Relaxed structures: Fm-3m Al(100) on Fm-3m BaSe(100)

13 cells of Al(100) on 5 of BaSe(100), with [05-1] along [01-3]; the film is strained by +3.0% and +3.0% in the plane and −2.9% along its normal. The learned potential PET-MAD placed the film on the substrate, for up to three pairs of terminations. DFT then relaxed up to 6 Å on each side of the interface, with the rest of the substrate held and the rest of the film rigid, and the same atoms of each slab alone.

The interface (Al78Ba30Se30), relaxed in r2SCAN+rVV10:
138
Lattice="4.6734 9.3468 0 -9.3468 4.6734 0 0 0 43.2" pbc="T T F"
Se 0.002 0.005 6.882
Ba -2.334 2.34 6.905
Se -4.672 4.679 6.882
Se 0.002 4.679 6.882
Ba -7.008 7.014 6.905
Ba -2.334 7.014 6.905
Ba 2.339 7.014 6.905
Se -4.672 9.352 6.882
Se 0.002 9.352 6.882
Ba -2.334 11.687 6.905
Ba 0.003 0.005 10.134
Se -2.335 2.343 10.14
Ba -4.67 4.679 10.134
Ba 0.003 4.679 10.134
Se -7.008 7.017 10.14
Se -2.335 7.017 10.14
Se 2.338 7.017 10.14
Ba -4.67 9.352 10.134
Ba 0.003 9.352 10.134
Se -2.335 11.69 10.14
Se 0 0 13.455
Ba -2.337 2.337 13.455
Se -4.673 4.673 13.455
Se 0 4.673 13.455
Ba -7.01 7.01 13.455
Ba -2.337 7.01 13.455
Ba 2.337 7.01 13.455
Se -4.673 9.347 13.455
Se 0 9.347 13.455
Ba -2.337 11.684 13.455
Ba 0 0 16.76
Se -2.337 2.337 16.76
Ba -4.673 4.673 16.76
Ba 0 4.673 16.76
Se -7.01 7.01 16.76
Se -2.337 7.01 16.76
Se 2.337 7.01 16.76
Ba -4.673 9.347 16.76
Ba 0 9.347 16.76
Se -2.337 11.684 16.76
Se 0.005 4.67 20.033
Ba -2.334 11.68 20.004
Ba -2.346 2.34 20.073
Se -4.664 4.695 20.064
Ba -7.015 6.996 20.078
Ba -2.329 7.018 20.073
Ba 2.349 7.001 20.078
Se -4.685 9.32 20.064
Se 0.027 9.332 20.065
Se 4.652 9.353 20.064
Se -2.334 11.681 23.15
Ba -0.008 4.668 23.26
Ba -4.611 9.37 23.347
Ba -4.641 13.965 23.348
Se -2.334 2.39 23.426
Ba -4.714 4.633 23.352
Se -2.272 7.008 23.424
Ba -0.032 9.393 23.351
Se 2.344 6.934 23.464
Se -7.074 7.005 23.461
Al -2.47 3.202 26.301
Al 2.52 6.204 26.259
Al -7.809 6.874 26.257
Al -1.464 7.192 26.306
Al -0.998 0.719 26.625
Al -6.454 4.327 26.603
Al 0.03 4.692 26.631
Al -3.951 5.729 26.624
Al -5.336 8.344 26.629
Al 1.06 8.682 26.628
Al -2.831 9.735 26.599
Al -0.338 11.181 26.601
Al -4.277 12.232 26.601
Al -0.495 2.719 28.45
Al 2.007 4.168 28.445
Al 0.561 6.673 28.447
Al -4.438 3.788 28.503
Al -8.407 4.903 28.5
Al -1.947 5.224 28.451
Al -5.934 6.326 28.467
Al -3.356 7.741 28.473
Al 3.075 8.081 28.467
Al -0.88 9.164 28.505
Al -4.851 10.281 28.501
Al 1.66 10.659 28.471
Al -2.308 11.705 28.52
Al -1.052 0.734 30.391
Al -2.466 3.264 30.39
Al -6.426 4.34 30.402
Al 0.03 4.697 30.391
Al -3.932 5.778 30.391
Al 2.527 6.129 30.389
Al -7.884 6.874 30.389
Al -1.401 7.193 30.39
Al -5.356 8.289 30.391
Al 1.111 8.657 30.391
Al -2.863 9.727 30.403
Al -0.327 11.152 30.402
Al -4.287 12.263 30.402
Al -0.509 2.719 32.312
Al -4.464 3.798 32.312
Al 2.007 4.157 32.312
Al -8.418 4.876 32.312
Al -1.947 5.236 32.312
Al -5.902 6.314 32.312
Al 0.569 6.674 32.312
Al -3.385 7.752 32.312
Al 3.086 8.112 32.312
Al -0.869 9.19 32.312
Al -4.823 10.269 32.312
Al 1.648 10.628 32.312
Al -2.307 11.707 32.312
Al -1.049 0.741 34.273
Al -2.487 3.257 34.273
Al -6.441 4.336 34.273
Al 0.029 4.695 34.273
Al -3.925 5.774 34.273
Al 2.546 6.133 34.273
Al -7.879 6.852 34.273
Al -1.408 7.212 34.273
Al -5.363 8.29 34.273
Al 1.108 8.65 34.273
Al -2.846 9.728 34.273
Al -0.33 11.166 34.273
Al -4.285 12.245 34.273
Al -0.51 2.717 36.254
Al -4.465 3.796 36.254
Al 2.006 4.155 36.254
Al -8.419 4.874 36.254
Al -1.948 5.234 36.254
Al -5.903 6.312 36.254
Al 0.568 6.672 36.254
Al -3.386 7.75 36.254
Al 3.084 8.11 36.254
Al -0.87 9.188 36.254
Al -4.824 10.267 36.254
Al 1.647 10.626 36.254
Al -2.308 11.705 36.254

The strained slab of Fm-3m Al(100) alone (Al78), relaxed in r2SCAN+rVV10:
78
Lattice="4.6734 9.3468 0 -9.3468 4.6734 0 0 0 23.04" pbc="T T F"
Al -1.047 0.749 6.732
Al -2.485 3.265 6.732
Al -6.439 4.344 6.732
Al 0.032 4.703 6.732
Al -3.923 5.782 6.732
Al 2.548 6.141 6.732
Al -7.877 6.86 6.732
Al -1.406 7.22 6.732
Al -5.361 8.298 6.732
Al 1.11 8.658 6.732
Al -2.844 9.736 6.732
Al -0.328 11.174 6.732
Al -4.282 12.252 6.732
Al -0.507 2.726 8.672
Al -4.462 3.805 8.672
Al 2.009 4.164 8.672
Al -8.416 4.883 8.672
Al -1.945 5.243 8.672
Al -5.9 6.321 8.672
Al 0.571 6.681 8.672
Al -3.383 7.759 8.672
Al 3.087 8.119 8.672
Al -0.867 9.197 8.672
Al -4.821 10.276 8.672
Al 1.65 10.635 8.672
Al -2.305 11.713 8.672
Al -1.046 0.749 10.586
Al -2.485 3.266 10.585
Al -6.439 4.344 10.586
Al 0.032 4.704 10.585
Al -3.922 5.782 10.586
Al 2.548 6.142 10.585
Al -7.877 6.861 10.586
Al -1.406 7.22 10.586
Al -5.361 8.299 10.586
Al 1.11 8.658 10.586
Al -2.844 9.737 10.586
Al -0.328 11.175 10.586
Al -4.282 12.253 10.586
Al -0.507 2.727 12.505
Al -4.462 3.806 12.505
Al 2.009 4.165 12.505
Al -8.416 4.884 12.505
Al -1.945 5.244 12.505
Al -5.9 6.322 12.505
Al 0.571 6.682 12.505
Al -3.383 7.76 12.505
Al 3.088 8.12 12.505
Al -0.867 9.198 12.505
Al -4.821 10.277 12.505
Al 1.65 10.636 12.505
Al -2.305 11.714 12.505
Al -1.047 0.749 14.466
Al -2.485 3.265 14.466
Al -6.439 4.344 14.466
Al 0.031 4.703 14.466
Al -3.923 5.782 14.466
Al 2.548 6.141 14.466
Al -7.877 6.86 14.466
Al -1.406 7.22 14.466
Al -5.361 8.298 14.466
Al 1.11 8.658 14.466
Al -2.844 9.736 14.466
Al -0.328 11.174 14.466
Al -4.282 12.253 14.466
Al -0.508 2.725 16.447
Al -4.463 3.804 16.447
Al 2.008 4.163 16.447
Al -8.417 4.882 16.447
Al -1.946 5.242 16.447
Al -5.901 6.32 16.447
Al 0.57 6.679 16.447
Al -3.384 7.758 16.447
Al 3.087 8.117 16.447
Al -0.868 9.196 16.447
Al -4.822 10.274 16.447
Al 1.649 10.634 16.447
Al -2.306 11.712 16.447
